Relaxed structures from a DFT study of N on O's site in HfZrO4 (P21)

They can include metastable forms and reference structures, such as a clean host or a free molecule. Learned potentials proposed many of the starting structures, and made any amorphous part.

A periodic cell (Hf32NO127Zr32, charge -1), relaxed in r2SCAN:
192
Lattice="10.1016 -10.1551 -0.0009 -10.1016 -10.1551 0.0009 -10.097 0 -10.5312" pbc="T T T"
Hf -13.973 -15.226 -10.359
Hf -8.929 -15.218 -10.361
Hf -13.974 -10.154 -10.37
Hf -8.926 -10.144 -10.367
Hf -3.873 -10.149 -10.364
Hf -13.979 -5.076 -10.361
Hf -8.923 -5.066 -10.361
Hf -19.01 -10.135 -10.322
O -7.918 -1.847 -9.864
O -7.878 -16.972 -9.847
O -12.946 -11.953 -9.835
O -2.852 -11.952 -9.841
O -7.897 -11.94 -9.837
O -12.941 -6.865 -9.83
O -7.898 -6.874 -9.836
O -2.854 -6.873 -9.837
O -15.301 -8.87 -9.359
O -5.243 -13.954 -9.339
O -10.297 -13.945 -9.335
O -10.293 -8.873 -9.335
O -5.25 -8.876 -9.338
O -0.261 -8.876 -9.337
O -10.298 -3.801 -9.336
O -5.243 -3.802 -9.337
O -10.28 -16.492 -9.147
O -5.223 -16.495 -9.116
O -15.336 -11.42 -9.147
O -10.28 -11.41 -9.135
O -5.234 -11.417 -9.132
O -0.199 -11.424 -9.143
O -10.278 -6.337 -9.129
O -5.232 -6.339 -9.129
N -7.943 -19.592 -8.624
O -12.988 -14.524 -8.609
O -7.937 -14.499 -8.613
O -2.892 -14.52 -8.609
O -2.909 -9.457 -8.604
O -12.983 -9.449 -8.613
O -7.945 -9.443 -8.611
O -7.948 -4.377 -8.606
Zr -8.869 -17.813 -8.092
Zr -13.975 -12.675 -8.065
Zr -8.917 -12.676 -8.068
Zr -3.863 -12.677 -8.071
Zr -13.97 -7.61 -8.062
Zr -8.916 -7.599 -8.066
Zr -3.864 -7.607 -8.069
Zr -8.91 -2.508 -8.077
Zr -16.378 -10.131 -7.762
Zr -11.269 -15.234 -7.739
Zr -6.237 -15.22 -7.733
Zr -11.285 -10.142 -7.734
Zr -6.232 -10.14 -7.738
Zr -1.173 -10.128 -7.741
Zr -11.281 -5.059 -7.736
Zr -6.235 -5.061 -7.736
O -7.206 -17.029 -7.168
O -12.255 -11.984 -7.196
O -7.207 -11.977 -7.191
O -2.155 -11.982 -7.194
O -12.254 -6.905 -7.193
O -7.204 -6.908 -7.194
O -2.162 -6.907 -7.194
O -7.188 -1.866 -7.196
O -9.919 -13.951 -6.676
O -4.869 -13.951 -6.674
O -14.972 -8.868 -6.668
O -9.919 -8.875 -6.672
O -4.874 -8.876 -6.674
O -9.915 -3.794 -6.676
O -4.864 -3.81 -6.675
O 0.168 -8.868 -6.648
O -4.845 -16.486 -6.463
O -14.934 -11.434 -6.455
O -9.903 -11.413 -6.471
O -4.853 -11.413 -6.471
O 0.199 -11.409 -6.474
O -9.903 -6.335 -6.468
O -4.855 -6.342 -6.466
O -9.924 -16.482 -6.447
O -7.254 -14.475 -5.964
O -2.199 -14.485 -5.969
O -12.303 -9.408 -5.968
O -7.254 -9.408 -5.973
O -2.208 -9.405 -5.972
O -7.243 -4.345 -5.962
O -2.2 -4.331 -5.969
O 2.86 -9.405 -5.929
Hf -6.22 -17.763 -5.44
Hf -11.277 -12.687 -5.442
Hf -6.224 -12.684 -5.439
Hf -1.169 -12.683 -5.447
Hf -11.276 -7.607 -5.44
Hf -6.225 -7.608 -5.437
Hf -1.167 -7.602 -5.44
Hf -6.216 -2.53 -5.443
Hf -8.93 -15.23 -5.102
Hf -3.876 -15.224 -5.1
Hf -13.987 -10.148 -5.106
Hf -8.931 -10.146 -5.098
Hf -3.875 -10.148 -5.104
Hf 1.173 -10.137 -5.104
Hf -8.926 -5.067 -5.101
Hf -3.875 -5.072 -5.1
O -2.846 -17.022 -4.569
O -7.9 -11.944 -4.569
O -2.845 -11.948 -4.572
O 2.202 -11.948 -4.575
O -7.902 -6.869 -4.571
O -2.851 -6.869 -4.567
O 2.205 -6.867 -4.559
O -2.847 -1.795 -4.567
O -5.245 -13.953 -4.073
O -0.195 -13.95 -4.075
O -10.299 -8.872 -4.069
O -5.245 -8.877 -4.076
O -0.2 -8.871 -4.061
O 4.858 -8.873 -4.064
O -5.244 -3.8 -4.071
O -0.195 -3.797 -4.071
O -5.225 -16.493 -3.862
O -0.181 -16.491 -3.868
O -10.286 -11.413 -3.872
O -5.228 -11.419 -3.874
O -0.182 -11.413 -3.869
O 4.869 -11.413 -3.863
O -5.233 -6.338 -3.862
O -0.181 -6.335 -3.853
O -7.947 -9.441 -3.357
O -2.891 -19.599 -3.35
O -7.947 -14.52 -3.342
O -2.892 -14.517 -3.348
O 2.156 -14.519 -3.347
O -2.894 -9.445 -3.349
O 2.146 -9.447 -3.334
O -2.893 -4.366 -3.346
Zr -3.864 -17.762 -2.8
Zr -8.925 -12.672 -2.796
Zr -3.867 -12.679 -2.806
Zr 1.186 -12.675 -2.809
Zr -8.919 -7.603 -2.796
Zr -3.871 -7.602 -2.8
Zr 1.184 -7.599 -2.8
Zr -3.87 -2.524 -2.804
Zr -6.237 -15.219 -2.474
Zr -1.182 -15.213 -2.474
Zr -11.279 -10.142 -2.46
Zr -6.237 -10.141 -2.477
Zr -1.182 -10.136 -2.473
Zr 3.866 -10.136 -2.475
Zr -6.237 -5.066 -2.465
Zr -1.186 -5.062 -2.467
O -2.16 -17.049 -1.93
O -7.198 -11.994 -1.938
O -2.157 -11.98 -1.93
O 2.892 -11.977 -1.929
O -7.207 -6.904 -1.93
O -2.159 -6.905 -1.925
O 2.896 -6.907 -1.926
O -2.167 -1.826 -1.926
O -4.867 -13.958 -1.411
O 0.176 -13.946 -1.413
O -9.928 -8.864 -1.401
O -4.864 -8.884 -1.421
O 0.181 -8.874 -1.404
O 5.227 -8.877 -1.407
O -4.87 -3.802 -1.409
O 0.182 -3.805 -1.406
O -4.854 -16.492 -1.2
O 0.198 -16.48 -1.212
O -9.915 -11.424 -1.22
O -4.85 -11.419 -1.214
O 0.195 -11.411 -1.206
O 5.241 -11.414 -1.203
O -4.864 -6.345 -1.19
O 0.195 -6.338 -1.197
O -2.203 -14.485 -0.704
O 2.841 -14.472 -0.712
O -7.25 -9.408 -0.744
O -2.199 -9.408 -0.705
O 2.849 -9.407 -0.702
O 7.885 -9.401 -0.713
O -2.205 -4.335 -0.702
O 2.857 -4.346 -0.703
Hf -1.171 -17.752 -0.172
Hf -6.222 -12.69 -0.178
Hf -1.174 -12.685 -0.176
Hf 3.875 -12.688 -0.175
Hf -6.237 -7.631 -0.163
Hf -1.175 -7.607 -0.171
Hf 3.878 -7.606 -0.174
Hf -1.169 -2.527 -0.178

A periodic cell (Hf32NO127Zr32, charge +1), relaxed in r2SCAN:
192
Lattice="10.1016 -10.1551 -0.0009 -10.1016 -10.1551 0.0009 -10.097 0 -10.5312" pbc="T T T"
Hf -13.983 -15.217 -10.359
Hf -8.927 -15.186 -10.354
Hf -13.963 -10.154 -10.358
Hf -8.922 -10.141 -10.361
Hf -3.883 -10.146 -10.36
O -17.471 -9.27 -10.429
Hf -8.924 -5.069 -10.363
Hf -19.254 -10.243 -10.347
Hf -13.967 -5.05 -10.343
O -7.86 -16.879 -9.777
O -2.867 -11.959 -9.836
O -12.95 -11.946 -9.832
O -7.897 -11.932 -9.831
O -7.888 -6.865 -9.829
O -2.847 -6.864 -9.832
O -12.925 -6.845 -9.813
O -7.962 -1.861 -9.846
O -10.306 -13.941 -9.321
O -5.244 -13.942 -9.331
O -10.287 -8.868 -9.335
O -5.249 -8.869 -9.338
O -0.25 -8.877 -9.304
O -15.22 -8.831 -9.317
O -10.295 -3.806 -9.332
O -5.247 -3.791 -9.331
O -10.278 -16.482 -9.13
O -5.203 -16.468 -9.103
O -15.336 -11.411 -9.148
O -10.279 -11.405 -9.122
O -5.236 -11.405 -9.122
O -0.224 -11.432 -9.102
O -10.269 -6.336 -9.124
O -5.225 -6.332 -9.125
N -17.839 -9.335 -8.943
O -12.995 -14.522 -8.606
O -7.941 -14.456 -8.604
O -2.874 -14.501 -8.609
O -12.954 -9.458 -8.596
O -2.911 -9.452 -8.599
O -7.939 -9.439 -8.6
O -7.94 -4.382 -8.601
Zr -8.901 -17.719 -8.103
Zr -13.951 -12.691 -8.063
Zr -8.918 -12.657 -8.054
Zr -3.868 -12.67 -8.06
Zr -8.91 -7.595 -8.059
Zr -3.868 -7.599 -8.065
Zr -8.893 -2.543 -8.055
Zr -13.918 -7.599 -8.046
Zr -11.284 -15.209 -7.722
Zr -6.251 -15.197 -7.73
Zr -16.246 -10.139 -7.721
Zr -11.261 -10.135 -7.717
Zr -6.233 -10.135 -7.727
Zr -1.202 -10.126 -7.707
Zr -11.268 -5.062 -7.727
Zr -6.226 -5.066 -7.728
O -7.219 -17.007 -7.167
O -12.237 -11.992 -7.189
O -7.208 -11.967 -7.173
O -2.169 -11.964 -7.171
O -12.218 -6.907 -7.175
O -7.198 -6.911 -7.173
O -2.157 -6.902 -7.184
O -7.19 -1.808 -7.198
O -4.871 -13.954 -6.674
O -9.918 -13.945 -6.665
O -9.899 -8.871 -6.651
O -4.862 -8.877 -6.677
O 0.216 -8.875 -6.701
O -9.914 -3.803 -6.665
O -4.863 -3.803 -6.668
O -14.933 -8.869 -6.647
O -9.911 -16.474 -6.459
O -4.847 -16.491 -6.466
O -14.92 -11.424 -6.467
O -4.851 -11.416 -6.462
O 0.198 -11.414 -6.469
O -9.883 -6.335 -6.452
O -4.85 -6.339 -6.454
O -9.887 -11.403 -6.432
O 2.819 -9.383 -6.084
O -7.254 -14.463 -5.965
O -2.197 -14.484 -5.966
O -2.182 -9.393 -5.955
O -7.252 -4.324 -5.965
O -2.202 -4.333 -5.959
O -12.279 -9.409 -5.945
O -7.242 -9.411 -5.923
Hf -6.219 -17.75 -5.447
Hf -11.271 -12.686 -5.432
Hf -6.219 -12.695 -5.446
Hf -1.16 -12.692 -5.438
Hf -11.25 -7.606 -5.419
Hf -6.217 -7.609 -5.428
Hf -1.161 -7.59 -5.437
Hf -6.216 -2.537 -5.44
Hf -8.922 -15.223 -5.099
Hf -3.868 -15.23 -5.102
Hf -3.846 -10.155 -5.121
Hf -13.963 -10.143 -5.088
Hf -8.917 -10.147 -5.065
Hf 1.177 -10.146 -5.116
Hf -8.922 -5.07 -5.086
Hf -3.872 -5.08 -5.084
O -2.84 -17.027 -4.564
O -2.828 -11.948 -4.558
O 2.212 -11.94 -4.575
O 2.214 -6.858 -4.561
O -2.837 -1.784 -4.558
O -7.853 -11.911 -4.514
O -7.882 -6.87 -4.525
O -2.843 -6.88 -4.545
O -5.233 -13.955 -4.07
O -0.187 -13.952 -4.061
O -5.221 -8.899 -4.096
O -0.195 -8.876 -4.082
O 4.846 -8.878 -4.076
O -5.252 -3.813 -4.066
O -0.188 -3.8 -4.069
O -10.271 -8.878 -4.037
O -5.228 -16.493 -3.867
O -0.173 -16.492 -3.852
O -5.195 -11.439 -3.879
O -0.168 -11.409 -3.865
O 4.87 -11.417 -3.873
O -0.167 -6.34 -3.865
O -10.268 -11.423 -3.845
O -5.226 -6.362 -3.835
O 2.174 -9.431 -3.385
O -2.898 -19.593 -3.338
O -7.929 -14.493 -3.349
O -2.886 -14.533 -3.338
O 2.162 -14.526 -3.33
O -2.92 -9.466 -3.321
O -2.891 -4.364 -3.343
O -7.915 -9.434 -3.216
Zr -3.869 -17.75 -2.804
Zr -8.923 -12.694 -2.786
Zr -3.826 -12.71 -2.787
Zr 1.189 -12.674 -2.799
Zr -8.908 -7.586 -2.767
Zr -3.874 -7.627 -2.777
Zr 1.193 -7.606 -2.8
Zr -3.887 -2.531 -2.803
Zr -6.16 -10.22 -2.585
Zr -6.229 -15.218 -2.473
Zr -1.173 -15.219 -2.463
Zr -11.31 -10.156 -2.474
Zr -1.177 -10.142 -2.476
Zr 3.871 -10.137 -2.472
Zr -6.237 -5.077 -2.454
Zr -1.183 -5.086 -2.483
O -2.152 -17.066 -1.921
O -2.144 -11.977 -1.919
O 2.889 -11.968 -1.926
O -7.257 -11.87 -1.859
O -2.16 -6.913 -1.928
O 2.895 -6.894 -1.925
O -2.195 -1.833 -1.925
O -7.209 -6.935 -1.839
O -4.883 -13.948 -1.404
O 0.179 -13.946 -1.399
O -9.903 -8.911 -1.374
O -5.069 -8.887 -1.393
O 0.171 -8.882 -1.414
O 5.235 -8.873 -1.408
O -4.875 -3.803 -1.402
O 0.171 -3.827 -1.415
O -4.852 -16.486 -1.202
O 0.198 -16.494 -1.186
O -4.85 -11.415 -1.221
O 0.194 -11.407 -1.196
O 5.235 -11.409 -1.199
O -4.819 -6.335 -1.18
O 0.197 -6.347 -1.196
O 0.119 -1.324 -1.215
O -2.209 -14.477 -0.704
O 2.85 -14.469 -0.705
O -2.246 -9.372 -0.724
O 2.84 -9.393 -0.717
O 7.909 -9.42 -0.695
O -2.207 -4.35 -0.713
O 2.839 -4.312 -0.717
Hf -1.192 -17.753 -0.168
Hf -6.245 -12.685 -0.161
Hf -1.169 -12.679 -0.164
Hf 3.872 -12.678 -0.169
Hf -1.17 -7.602 -0.168
Hf 3.878 -7.604 -0.172
Hf -1.229 -2.593 -0.173
Hf -6.175 -7.504 -0.053

A periodic cell (Hf32NO127Zr32, charge +3), relaxed in r2SCAN:
192
Lattice="10.1016 -10.1551 -0.0009 -10.1016 -10.1551 0.0009 -10.097 0 -10.5312" pbc="T T T"
Hf -19.113 -10.231 -10.517
Hf -13.981 -15.248 -10.387
Hf -8.933 -15.233 -10.375
Hf -13.951 -10.162 -10.382
Hf -8.933 -10.153 -10.365
Hf -3.883 -10.148 -10.371
Hf -13.977 -5.089 -10.368
Hf -8.938 -5.073 -10.375
O -2.885 -6.917 -9.868
O -12.912 -11.955 -9.837
O -7.895 -11.96 -9.832
O -2.852 -11.949 -9.832
O -12.963 -6.888 -9.826
O -7.895 -6.851 -9.836
O -7.941 -17.064 -9.744
O -7.815 -1.603 -9.737
O -5.236 -3.82 -9.353
O -10.096 -19.048 -9.322
O -5.261 -13.955 -9.322
O -10.277 -13.946 -9.327
O -15.355 -8.917 -9.324
O -10.304 -8.876 -9.341
O -5.243 -8.885 -9.334
O -10.286 -3.791 -9.338
O -10.423 -16.455 -9.201
O -0.168 -11.414 -9.154
O -5.254 -16.51 -9.107
O -15.244 -11.479 -9.146
O -10.267 -11.413 -9.134
O -5.225 -11.417 -9.136
O -10.287 -6.335 -9.139
O -5.237 -6.348 -9.132
O -12.998 -14.556 -8.632
O -7.962 -14.602 -8.578
O -2.9 -14.518 -8.619
O -13.024 -9.468 -8.588
O -7.938 -9.439 -8.626
O -2.854 -9.426 -8.633
O -7.92 -4.303 -8.643
Zr -9.159 -17.622 -8.057
Zr -13.895 -12.752 -8.075
Zr -8.916 -12.681 -8.065
Zr -3.861 -12.662 -8.071
Zr -13.962 -7.618 -8.062
Zr -8.918 -7.604 -8.07
Zr -3.871 -7.6 -8.073
Zr -8.912 -2.525 -8.057
Zr -6.166 -15.14 -7.785
Zr -11.308 -15.165 -7.712
Zr -16.069 -10.28 -7.736
Zr -1.207 -10.169 -7.729
Zr -11.268 -10.144 -7.743
Zr -6.237 -10.147 -7.738
Zr -11.286 -5.064 -7.746
Zr -6.234 -5.067 -7.749
N -7.419 -18.845 -7.478
O -7.205 -17.449 -7.204
O -12.222 -12.008 -7.201
O -7.19 -12.021 -7.2
O -2.155 -11.979 -7.192
O -12.287 -6.896 -7.181
O -7.222 -6.887 -7.186
O -2.141 -6.899 -7.198
O -7.198 -1.748 -7.176
O -9.911 -13.94 -6.652
O -4.848 -13.939 -6.679
O -9.918 -8.871 -6.68
O -4.871 -8.88 -6.678
O 0.133 -8.867 -6.668
O -9.929 -3.798 -6.682
O -4.886 -3.801 -6.68
O -14.942 -8.88 -6.588
O -9.911 -16.455 -6.484
O -4.937 -16.466 -6.46
O -14.895 -11.434 -6.459
O -9.89 -11.405 -6.475
O -4.861 -11.415 -6.46
O 0.189 -11.422 -6.476
O -9.919 -6.335 -6.475
O -4.858 -6.338 -6.47
O 2.719 -9.31 -6.157
O -7.225 -14.563 -6.003
O -2.201 -14.487 -5.974
O -12.279 -9.429 -5.963
O -7.253 -9.413 -5.971
O -2.218 -9.417 -5.96
O -7.278 -4.299 -5.986
O -2.226 -4.311 -5.979
Hf -11.26 -12.674 -5.432
Hf -6.22 -12.696 -5.437
Hf -1.193 -12.708 -5.437
Hf -11.274 -7.611 -5.441
Hf -6.227 -7.612 -5.443
Hf -1.222 -7.61 -5.427
Hf -6.24 -2.55 -5.426
Hf -6.119 -17.707 -5.291
Hf -8.92 -15.202 -5.088
Hf -3.858 -15.218 -5.093
Hf 1.048 -10.174 -5.055
Hf -13.936 -10.148 -5.067
Hf -8.924 -10.146 -5.102
Hf -3.899 -10.148 -5.089
Hf -8.935 -5.077 -5.105
Hf -3.899 -5.073 -5.093
O -2.876 -17.044 -4.575
O -7.899 -11.969 -4.574
O -2.865 -11.959 -4.572
O 2.199 -11.904 -4.573
O -7.903 -6.869 -4.559
O -2.868 -6.87 -4.561
O 2.232 -6.847 -4.605
O -2.83 -1.777 -4.553
O -5.245 -13.964 -4.076
O -0.193 -13.951 -4.071
O -10.299 -8.881 -4.082
O -5.263 -8.876 -4.062
O -0.238 -8.879 -4.051
O -5.26 -3.802 -4.068
O -0.205 -3.804 -4.069
O 4.847 -8.884 -4.041
O -0.196 -16.495 -3.873
O -10.275 -11.424 -3.874
O -0.2 -11.412 -3.874
O 4.867 -11.416 -3.877
O -5.244 -6.34 -3.856
O -0.165 -6.345 -3.887
O -5.217 -16.488 -3.839
O -5.254 -11.419 -3.848
O 2.196 -9.409 -3.464
O -7.937 -14.507 -3.364
O -2.891 -14.527 -3.35
O 2.159 -14.514 -3.352
O -2.904 -19.583 -3.332
O -7.951 -9.455 -3.318
O -2.92 -9.451 -3.33
O -2.904 -4.37 -3.35
Zr -3.856 -17.752 -2.764
Zr -8.921 -12.699 -2.82
Zr -3.868 -12.682 -2.802
Zr 1.184 -12.69 -2.804
Zr -8.927 -7.603 -2.812
Zr -3.892 -7.609 -2.785
Zr 1.183 -7.603 -2.81
Zr -3.883 -2.538 -2.803
Zr -6.245 -15.205 -2.454
Zr -1.175 -15.214 -2.471
Zr -11.312 -10.165 -2.509
Zr 3.86 -10.152 -2.465
Zr -6.241 -10.144 -2.457
Zr -1.211 -10.138 -2.452
Zr -6.244 -5.076 -2.459
Zr -1.194 -5.079 -2.486
O -2.151 -17.06 -1.918
O -2.164 -11.978 -1.924
O 2.889 -11.984 -1.93
O -7.262 -11.942 -1.87
O -7.23 -6.908 -1.886
O -2.167 -6.911 -1.927
O 2.885 -6.895 -1.936
O -2.178 -1.841 -1.928
O -4.882 -13.953 -1.411
O 0.19 -13.967 -1.407
O -9.953 -8.909 -1.446
O -4.905 -8.883 -1.386
O 0.187 -8.88 -1.418
O 5.234 -8.884 -1.402
O -4.878 -3.808 -1.396
O 0.165 -3.815 -1.419
O -4.873 -16.496 -1.206
O 0.203 -16.517 -1.211
O -9.943 -11.46 -1.24
O -4.87 -11.423 -1.194
O 0.197 -11.421 -1.215
O 5.238 -11.415 -1.209
O -4.871 -6.348 -1.186
O 0.194 -6.343 -1.216
O -2.202 -14.492 -0.709
O 2.841 -14.494 -0.686
O -2.2 -9.401 -0.697
O 2.832 -9.407 -0.737
O 7.92 -9.434 -0.695
O -2.212 -4.355 -0.703
O 2.822 -4.289 -0.718
O -7.299 -9.386 -0.584
Hf -1.197 -17.781 -0.201
Hf -6.222 -12.69 -0.165
Hf -1.158 -12.694 -0.18
Hf 3.87 -12.681 -0.183
Hf -1.17 -7.601 -0.179
Hf 3.867 -7.618 -0.167
Hf -1.218 -2.573 -0.179
Hf -6.256 -7.608 -0.147

A periodic cell (Hf32NO127Zr32, atomic moments summing to 0.7 μB), relaxed in r2SCAN:
192
Lattice="10.1016 -10.1551 -0.0009 -10.1016 -10.1551 0.0009 -10.097 0 -10.5312" pbc="T T T"
Hf -13.976 -15.228 -10.364
Hf -8.93 -15.214 -10.366
Hf -19.061 -10.154 -10.378
Hf -13.971 -10.153 -10.359
Hf -8.923 -10.147 -10.36
Hf -3.874 -10.149 -10.36
Hf -13.976 -5.07 -10.357
Hf -8.923 -5.07 -10.36
O -7.924 -1.849 -9.862
O -7.891 -17.013 -9.828
O -2.846 -11.952 -9.833
O -12.941 -11.95 -9.831
O -7.895 -11.948 -9.832
O -12.946 -6.871 -9.83
O -7.896 -6.874 -9.832
O -2.85 -6.874 -9.834
O -5.242 -13.953 -9.331
O -10.293 -13.944 -9.332
O -15.346 -8.879 -9.318
O -10.293 -8.875 -9.331
O -5.245 -8.877 -9.331
O -0.227 -8.871 -9.333
O -10.295 -3.8 -9.33
O -5.242 -3.805 -9.333
O -10.29 -16.475 -9.141
O -5.23 -16.494 -9.124
O -15.32 -11.429 -9.125
O -10.277 -11.412 -9.127
O -5.228 -11.417 -9.125
O -0.181 -11.414 -9.133
O -10.279 -6.339 -9.127
O -5.229 -6.341 -9.127
N -7.915 -19.592 -8.613
O -12.991 -14.527 -8.61
O -7.944 -14.519 -8.609
O -2.889 -14.523 -8.606
O -2.9 -9.45 -8.604
O -12.993 -9.445 -8.603
O -7.941 -9.445 -8.606
O -7.942 -4.378 -8.603
Zr -8.915 -17.713 -8.07
Zr -13.955 -12.693 -8.063
Zr -8.913 -12.675 -8.063
Zr -3.861 -12.678 -8.062
Zr -13.957 -7.593 -8.061
Zr -8.913 -7.602 -8.064
Zr -3.864 -7.605 -8.064
Zr -8.9 -2.52 -8.072
Zr -11.282 -15.212 -7.73
Zr -6.231 -15.21 -7.727
Zr -16.257 -10.154 -7.702
Zr -11.278 -10.14 -7.73
Zr -6.229 -10.14 -7.731
Zr -1.176 -10.134 -7.738
Zr -11.275 -5.059 -7.731
Zr -6.23 -5.068 -7.731
O -7.21 -17.026 -7.168
O -12.248 -11.986 -7.19
O -7.201 -11.98 -7.188
O -2.151 -11.981 -7.191
O -12.249 -6.904 -7.187
O -7.202 -6.91 -7.186
O -2.151 -6.906 -7.192
O -7.188 -1.838 -7.19
O -9.915 -13.951 -6.669
O -4.863 -13.951 -6.666
O -9.912 -8.876 -6.668
O -4.864 -8.878 -6.665
O 0.211 -8.878 -6.685
O -9.911 -3.798 -6.669
O -4.864 -3.807 -6.669
O -14.933 -8.868 -6.645
O -9.915 -16.482 -6.455
O -4.848 -16.487 -6.466
O -9.898 -11.411 -6.463
O -4.849 -11.412 -6.462
O 0.204 -11.412 -6.469
O -9.899 -6.336 -6.463
O -4.85 -6.341 -6.462
O -14.928 -11.431 -6.445
O -7.249 -14.475 -5.962
O -2.195 -14.484 -5.966
O -12.289 -9.415 -5.958
O -7.247 -9.411 -5.959
O -2.19 -9.407 -5.967
O 2.873 -9.421 -5.96
O -7.245 -4.339 -5.961
O -2.201 -4.329 -5.965
Hf -6.219 -17.761 -5.435
Hf -11.269 -12.685 -5.434
Hf -6.219 -12.681 -5.433
Hf -1.165 -12.683 -5.44
Hf -11.268 -7.609 -5.433
Hf -6.219 -7.611 -5.431
Hf -1.169 -7.608 -5.435
Hf -6.219 -2.539 -5.432
Hf -8.922 -15.224 -5.094
Hf -3.871 -15.222 -5.096
Hf -13.966 -10.146 -5.081
Hf -8.924 -10.148 -5.091
Hf -3.87 -10.147 -5.095
Hf 1.185 -10.149 -5.101
Hf -8.925 -5.07 -5.095
Hf -3.874 -5.073 -5.094
O -2.845 -17.026 -4.566
O 2.207 -11.952 -4.567
O -7.896 -11.946 -4.564
O -2.844 -11.947 -4.566
O -7.896 -6.872 -4.561
O -2.843 -6.873 -4.564
O 2.207 -6.871 -4.562
O -2.839 -1.792 -4.557
O -5.243 -13.95 -4.066
O -0.192 -13.952 -4.067
O -10.292 -8.875 -4.064
O -5.242 -8.877 -4.062
O -0.189 -8.876 -4.074
O 4.856 -8.874 -4.059
O -5.244 -3.803 -4.064
O -0.192 -3.8 -4.068
O -5.229 -16.492 -3.865
O -0.179 -16.493 -3.862
O -10.279 -11.416 -3.865
O -5.227 -11.411 -3.858
O -0.174 -11.414 -3.865
O 4.873 -11.417 -3.858
O -5.227 -6.341 -3.858
O -0.177 -6.34 -3.859
O -2.892 -19.595 -3.339
O -7.942 -14.521 -3.341
O -2.891 -14.52 -3.342
O 2.159 -14.524 -3.34
O -7.941 -9.446 -3.327
O -2.89 -9.443 -3.341
O 2.16 -9.447 -3.343
O -2.892 -4.371 -3.341
Zr -3.869 -17.755 -2.797
Zr -8.918 -12.683 -2.799
Zr -3.864 -12.68 -2.797
Zr 1.187 -12.679 -2.8
Zr -8.916 -7.6 -2.796
Zr -3.866 -7.605 -2.795
Zr 1.187 -7.605 -2.798
Zr -3.868 -2.529 -2.796
Zr -6.232 -15.22 -2.468
Zr -1.182 -15.217 -2.469
Zr -11.287 -10.147 -2.47
Zr -6.23 -10.145 -2.46
Zr -1.178 -10.141 -2.47
Zr 3.87 -10.141 -2.466
Zr -6.233 -5.068 -2.464
Zr -1.181 -5.068 -2.467
O -2.157 -17.057 -1.925
O -7.205 -11.981 -1.928
O -2.154 -11.98 -1.924
O 2.896 -11.984 -1.923
O -7.203 -6.912 -1.917
O -2.155 -6.909 -1.922
O 2.898 -6.909 -1.925
O -2.164 -1.831 -1.922
O -4.869 -13.956 -1.405
O 0.182 -13.953 -1.405
O -9.926 -8.88 -1.406
O -4.874 -8.879 -1.395
O 0.182 -8.879 -1.404
O 5.233 -8.878 -1.402
O -4.869 -3.803 -1.401
O 0.183 -3.807 -1.405
O -4.854 -16.493 -1.2
O 0.2 -16.492 -1.203
O -9.922 -11.432 -1.215
O -4.854 -11.415 -1.196
O 0.199 -11.414 -1.2
O 5.246 -11.417 -1.197
O -4.853 -6.339 -1.194
O 0.198 -6.34 -1.197
O -2.2 -14.486 -0.7
O 2.849 -14.487 -0.701
O -7.258 -9.412 -0.662
O -2.202 -9.412 -0.699
O 2.849 -9.41 -0.7
O 7.896 -9.411 -0.705
O -2.203 -4.337 -0.7
O 2.855 -4.345 -0.702
Hf -1.178 -17.761 -0.173
Hf -6.23 -12.694 -0.168
Hf -1.171 -12.684 -0.171
Hf 3.878 -12.687 -0.169
Hf -6.22 -7.606 -0.16
Hf -1.171 -7.61 -0.169
Hf 3.878 -7.61 -0.17
Hf -1.178 -2.542 -0.171
